Relaxed point defects in TiAs (P63/mmc)

Each is one defect in a periodic cell, named by the atoms that it adds and removes. Nearby atoms may have rearranged, and its site needn't be the most stable one. Unless it was free, the lattice is the bulk crystal's, which may come from another functional.

One interstitial Cu atom (As36CuTi36), relaxed in r2SCAN with the lattice free:
73
Lattice="5.4834 9.4975 0 5.4834 -9.4975 0 0 0 -12.0345" pbc="T T T"
As 0.002 -0.001 -11.991
As 5.485 3.165 -12.025
Ti 5.485 -5.238 -10.649
Ti 3.692 -2.132 -10.649
Ti 7.278 -2.132 -10.649
Ti 5.485 1.049 -10.618
Ti 1.895 1.092 -10.631
Ti 9.075 1.092 -10.631
Ti 3.653 4.223 -10.618
Ti 7.317 4.223 -10.618
Ti 5.485 7.31 -10.631
As 5.485 -7.221 -9.014
As 3.665 -4.218 -9.014
As 7.305 -4.218 -9.014
As 1.974 -1.14 -9.014
As 5.485 -1.065 -9.014
As 8.996 -1.14 -9.014
Cu 0.002 -0.001 -9.014
As 3.672 2.118 -9.014
As 7.298 2.118 -9.014
As 5.485 5.258 -9.014
Ti 5.485 -5.238 -7.379
Ti 3.692 -2.132 -7.379
Ti 7.278 -2.132 -7.379
Ti 5.485 1.049 -7.41
Ti 1.895 1.092 -7.397
Ti 9.075 1.092 -7.397
Ti 3.653 4.223 -7.41
Ti 7.317 4.223 -7.41
Ti 5.485 7.31 -7.397
As 3.655 -6.323 -5.99
As 7.315 -6.323 -5.99
As 1.837 -3.174 -5.99
As 9.133 -3.174 -5.99
As 0.002 -0.001 -6.038
As 3.667 -0.005 -5.99
As 7.303 -0.005 -5.99
As 5.485 3.165 -6.003
As 5.485 -3.167 -5.947
Ti 5.485 -7.402 -4.599
Ti 3.646 -4.229 -4.581
Ti 7.324 -4.229 -4.581
Ti 1.817 -1.049 -4.599
Ti 5.485 -1.044 -4.581
Ti 9.153 -1.049 -4.599
Ti 3.657 2.109 -4.59
Ti 7.313 2.109 -4.59
Ti 5.485 5.275 -4.59
As 5.485 -5.294 -2.997
As 3.643 -2.104 -2.997
As 7.327 -2.104 -2.997
As 1.826 1.052 -2.997
As 5.485 1.066 -2.997
As 9.144 1.052 -2.997
As 3.667 4.214 -2.997
As 7.303 4.214 -2.997
As 5.485 7.39 -2.997
Ti 5.485 -7.402 -1.395
Ti 3.646 -4.229 -1.412
Ti 7.324 -4.229 -1.412
Ti 1.817 -1.049 -1.395
Ti 5.485 -1.044 -1.412
Ti 9.153 -1.049 -1.395
Ti 3.657 2.109 -1.404
Ti 7.313 2.109 -1.404
Ti 5.485 5.275 -1.404
As 3.655 -6.323 -0.003
As 7.315 -6.323 -0.003
As 1.837 -3.174 -0.003
As 5.485 -3.167 -0.047
As 9.133 -3.174 -0.003
As 3.667 -0.005 -0.003
As 7.303 -0.005 -0.003
